Relaxed point defects in ZnGeN2 (Pna21)

Each is one defect in a periodic cell, named by the atoms that it adds and removes. Nearby atoms may have rearranged, and its site needn't be the most stable one. Unless it was free, the lattice is the bulk crystal's, which may come from another functional.

One N vacancy (Ge16N31Zn16, charge +3), relaxed in r2SCAN:
63
Lattice="-5.4466 -6.4249 5.1876 5.4466 -6.4249 5.1876 -5.4466 6.4249 5.1876" pbc="T T T"
Zn -0.665 -1.108 2.682
N -0.363 -3.93 4.463
N -3.089 0.722 4.472
N -3.245 -2.317 4.626
N -0.529 -0.888 4.616
Zn -5.007 -5.662 4.827
Zn 3.163 -4.013 5.145
Zn 0.462 -5.615 5.185
Zn -2.256 -4 5.159
Ge -5.018 -2.411 5.16
Ge 0.426 -2.415 5.182
Ge -2.317 -0.799 5.207
Zn -4.991 0.799 5.185
Zn -2.316 2.405 5.228
Ge -5.017 4.007 5.196
N -2.391 -7.169 7.037
N -5.053 -2.518 7.045
N 0.358 -2.474 7.045
N 3.079 -7.12 7.05
N -2.356 -0.723 7.066
N -5.061 3.903 7.059
N 0.511 -5.532 7.215
N -2.181 -4.077 7.2
N 3.189 -4.104 7.182
N -4.906 0.88 7.202
N -2.206 2.32 7.223
Zn -3.186 -8.864 7.802
Zn 2.25 -8.853 7.787
Zn -0.404 -7.24 7.796
Ge 2.273 -5.632 7.809
Ge -0.371 -3.99 7.791
Zn -3.166 -2.397 7.807
Zn -0.475 -0.799 7.761
Zn -5.886 -0.745 7.79
Ge -3.139 0.799 7.788
Ge -5.852 2.37 7.788
Ge -2.779 -5.639 7.89
Ge -6.107 -3.701 7.897
N -0.377 -10.353 9.646
N -8.525 0.726 9.647
N -3.074 -5.703 9.673
N -5.828 -3.914 9.671
N -0.364 -3.928 9.65
N -3.092 0.718 9.651
N -3.251 -8.742 9.813
N -0.53 -7.323 9.812
N -8.693 -2.321 9.806
N -3.241 -2.318 9.818
N -5.968 -0.895 9.808
N -0.526 -0.905 9.834
Ge -7.745 -0.808 10.341
Ge -2.292 -7.269 10.405
Zn -5.008 -5.638 10.358
Zn -2.245 -3.974 10.403
Ge -4.999 -2.376 10.398
Ge -2.31 -0.793 10.37
N -2.339 -7.141 12.26
N -5.082 -2.49 12.251
N -4.915 -5.526 12.398
N -2.184 -4.093 12.407
Ge -3.126 -5.601 12.946
Ge -5.883 -4.012 12.946
Zn -3.25 -8.772 12.978

One N vacancy (Ge16N31Zn16, charge +1), loosely relaxed in r2SCAN:
63
Lattice="-5.4466 -6.4249 5.1876 5.4466 -6.4249 5.1876 -5.4466 6.4249 5.1876" pbc="T T T"
Zn -0.583 -0.988 2.662
N -0.366 -3.926 4.467
N -3.088 0.724 4.471
N -3.246 -2.306 4.618
N -0.516 -0.887 4.631
Zn -4.998 -5.635 4.957
Zn 0.46 -5.623 5.186
Zn -2.262 -3.993 5.188
Zn 3.184 -4.007 5.192
Ge -5.021 -2.389 5.191
Ge 0.435 -2.417 5.202
Ge -2.308 -0.794 5.201
Zn -4.991 0.801 5.185
Zn -2.257 2.415 5.179
Ge -5.013 4.006 5.188
N -2.415 -7.095 7.062
N 3.091 -7.127 7.059
N -5.07 -2.503 7.057
N 0.384 -2.513 7.07
N -2.344 -0.704 7.064
N -5.073 3.917 7.06
N 0.525 -5.529 7.216
N -2.215 -4.085 7.213
N 3.306 -4.139 7.218
N -4.92 0.881 7.216
N -2.206 2.334 7.214
Zn -3.175 -8.824 7.785
Zn 2.242 -8.84 7.779
Zn -0.485 -7.202 7.78
Ge -3.234 -5.562 7.779
Ge 2.3 -5.609 7.796
Ge -5.782 -4.068 7.781
Ge -0.432 -4.027 7.789
Zn -3.176 -2.39 7.782
Zn -5.911 -0.811 7.783
Zn -0.452 -0.816 7.773
Ge -3.142 0.815 7.786
Ge -5.867 2.385 7.79
N -0.365 -10.339 9.654
N -3.109 -5.697 9.65
N -5.798 -3.937 9.653
N -0.371 -3.926 9.655
N -8.528 0.73 9.653
N -3.083 0.726 9.653
N -3.244 -8.747 9.813
N -0.531 -7.311 9.806
N -8.689 -2.317 9.806
N -3.246 -2.309 9.815
N -5.981 -0.888 9.815
N -0.519 -0.891 9.841
Ge -2.308 -7.224 10.366
Zn -4.985 -5.619 10.407
Zn -2.269 -4.006 10.369
Ge -5.025 -2.399 10.372
Ge -7.754 -0.8 10.383
Ge -2.311 -0.796 10.376
N -2.358 -7.141 12.238
N -5.097 -2.473 12.243
N -4.925 -5.527 12.433
N -2.197 -4.094 12.403
Zn -3.141 -8.849 12.965
Ge -3.133 -5.613 12.959
Ge -5.879 -4 12.959

One Zn vacancy (Ge16N32Zn15, charge -2), relaxed in r2SCAN:
63
Lattice="-5.4466 -6.4249 5.1876 5.4466 -6.4249 5.1876 -5.4466 6.4249 5.1876" pbc="T T T"
Zn -0.438 -0.773 2.544
N -0.362 -3.917 4.471
N -3.08 0.716 4.461
N -3.244 -2.309 4.622
N -0.523 -0.892 4.62
Zn 0.444 -5.632 5.179
Zn -2.303 -4.024 5.194
Zn 3.23 -4.043 5.187
Ge -5.033 -2.427 5.178
Ge 0.427 -2.399 5.191
Ge -2.293 -0.806 5.191
Zn -4.978 0.8 5.195
Zn -2.265 2.424 5.186
Ge -5.043 4.045 5.182
N -2.356 -7.136 7.059
N 3.081 -7.145 7.055
N -5.084 -2.489 7.055
N 0.365 -2.493 7.058
N -2.356 -0.711 7.057
N -5.078 3.921 7.059
N 0.525 -5.53 7.215
N -2.196 -4.098 7.226
N 3.246 -4.102 7.224
N -4.925 0.893 7.229
N -2.197 2.313 7.212
N -4.927 -5.541 7.303
Zn -3.176 -8.837 7.778
Zn 2.261 -8.839 7.778
Zn -0.464 -7.231 7.784
Ge -3.176 -5.615 7.769
Ge 2.306 -5.619 7.778
Ge -5.847 -4.043 7.762
Ge -0.422 -4.015 7.791
Zn -3.187 -2.406 7.784
Zn -5.918 -0.807 7.793
Zn -0.435 -0.768 7.821
Ge -3.143 0.808 7.791
Ge -5.878 2.411 7.791
N -0.413 -10.282 9.635
N -8.41 0.741 9.616
N -3.066 -5.707 9.654
N -0.342 -3.951 9.657
N -5.83 -3.919 9.652
N -3.101 0.707 9.656
N -3.245 -8.742 9.813
N -0.507 -7.291 9.821
N -8.702 -2.316 9.814
N -3.266 -2.324 9.813
N -0.571 -0.97 9.771
N -5.974 -0.905 9.823
Ge -2.288 -7.227 10.376
Zn -4.978 -5.611 10.355
Zn -2.256 -4.007 10.364
Ge -5.035 -2.412 10.384
Ge -7.778 -0.774 10.368
Ge -2.274 -0.812 10.366
N -2.363 -7.143 12.239
N -5.082 -2.498 12.248
N -4.914 -5.52 12.385
N -2.2 -4.099 12.39
Zn -3.18 -8.834 12.971
Ge -3.148 -5.618 13.003
Ge -5.86 -4.022 13.016

One Ge vacancy (Ge15N32Zn16, charge -4), relaxed in r2SCAN:
63
Lattice="-5.4466 -6.4249 5.1876 5.4466 -6.4249 5.1876 -5.4466 6.4249 5.1876" pbc="T T T"
Zn -0.471 -0.786 2.614
N -0.332 -3.941 4.468
N -3.08 0.711 4.46
N -3.093 -2.35 4.569
N -0.488 -0.855 4.639
Zn 0.457 -5.638 5.184
Zn -4.983 -5.539 5.188
Zn -2.333 -3.97 5.196
Zn 3.258 -3.949 5.186
Ge 0.414 -2.39 5.183
Ge -2.327 -0.874 5.158
Zn -4.995 0.707 5.188
Zn -2.281 2.394 5.187
Ge -5.029 4.021 5.193
N 3.092 -7.13 7.044
N -2.391 -7.147 7.053
N 0.352 -2.505 7.06
N -2.331 -0.697 7.052
N -5.095 3.933 7.063
N -4.932 -5.536 7.222
N 0.539 -5.538 7.202
N -2.177 -4.137 7.229
N 3.239 -4.1 7.228
N -5.058 -2.474 7.232
N -4.921 0.907 7.224
N -2.23 2.33 7.188
Zn -3.214 -2.414 7.699
Zn -5.895 -0.839 7.694
Zn -3.179 -8.845 7.799
Ge -3.163 -5.623 7.804
Ge 2.31 -5.616 7.786
Ge -5.842 -3.956 7.771
Ge -0.413 -4.044 7.794
Zn -0.451 -0.777 7.783
Ge -3.141 0.808 7.784
Ge -5.877 2.403 7.796
Zn 2.201 -8.825 7.853
Zn -0.447 -7.288 7.854
N -0.451 -10.494 9.613
N -8.518 0.708 9.648
N -3.161 -5.675 9.662
N -5.859 -3.954 9.682
N -0.345 -3.924 9.657
N -3.117 0.701 9.651
N -3.264 -8.722 9.818
N -0.597 -7.177 9.752
N -8.703 -2.313 9.805
N -3.226 -2.327 9.823
N -5.981 -0.886 9.821
N -0.516 -0.902 9.814
Ge -2.255 -7.201 10.347
Ge -5.031 -2.426 10.34
Zn -5.012 -5.606 10.39
Zn -2.259 -4.025 10.362
Ge -7.745 -0.804 10.383
Ge -2.299 -0.802 10.369
N -2.383 -7.139 12.239
N -5.097 -2.516 12.21
N -4.908 -5.533 12.386
N -2.192 -4.117 12.388
Zn -3.173 -8.835 12.951
Ge -3.149 -5.618 12.967
Ge -5.883 -4.026 13.039

One interstitial Zn atom (Ge16N32Zn17, charge +2), relaxed in r2SCAN:
65
Lattice="-5.4466 -6.4249 5.1876 5.4466 -6.4249 5.1876 -5.4466 6.4249 5.1876" pbc="T T T"
Zn -0.494 -0.797 2.607
N -0.41 -3.952 4.491
N -3.121 0.719 4.454
N -3.313 -2.26 4.597
N -0.547 -0.905 4.622
Zn 0.681 -5.621 4.794
Zn -2.417 -3.893 5.088
Zn -5.027 -5.617 5.199
Zn 3.2 -3.989 5.19
Ge -5.065 -2.397 5.218
Ge 0.392 -2.407 5.21
Ge -2.317 -0.79 5.173
Zn -5.004 0.792 5.212
Zn -2.267 2.38 5.178
Ge -5.066 4.008 5.244
Zn -1.121 -5.625 6.146
N -2.371 -7.104 7.022
N 3.065 -7.137 7.044
N -2.354 -0.728 7.034
N -5.094 -2.496 7.079
N 0.34 -2.473 7.078
N -5.084 3.941 7.102
N -4.973 -5.526 7.224
N -2.183 -4.155 7.214
N 3.223 -4.105 7.208
N -2.19 2.351 7.193
N 0.48 -5.501 7.299
N -4.914 0.898 7.264
Ge -3.092 0.817 7.717
Zn -3.184 -8.849 7.803
Zn 2.248 -8.819 7.762
Ge -3.244 -5.626 7.846
Ge 2.29 -5.619 7.773
Ge -5.905 -4.008 7.797
Zn -3.204 -2.392 7.773
Zn -5.925 -0.8 7.759
Zn -0.465 -0.78 7.792
Ge -5.893 2.415 7.779
Zn -0.436 -7.326 7.91
Ge -0.41 -3.928 7.915
N -2.933 0.72 9.585
N -0.364 -10.341 9.655
N -3.136 -5.71 9.687
N -5.831 -3.91 9.657
N -0.425 -3.931 9.746
N -8.556 0.699 9.664
N -3.279 -8.75 9.824
N -8.767 -2.418 9.776
N -3.271 -2.307 9.796
N -6.028 -0.867 9.842
N -0.51 -0.906 9.822
N -0.57 -7.309 9.87
Ge -7.884 -0.929 10.293
Ge -2.35 -7.233 10.409
Zn -5.041 -5.624 10.393
Zn -2.334 -4.01 10.407
Ge -5.041 -2.4 10.386
Ge -2.277 -0.828 10.375
N -5.09 -2.492 12.246
N -2.38 -7.143 12.273
N -4.94 -5.526 12.413
N -2.222 -4.099 12.43
Zn -3.204 -8.855 12.93
Ge -3.171 -5.617 12.971
Ge -5.87 -4.013 12.978
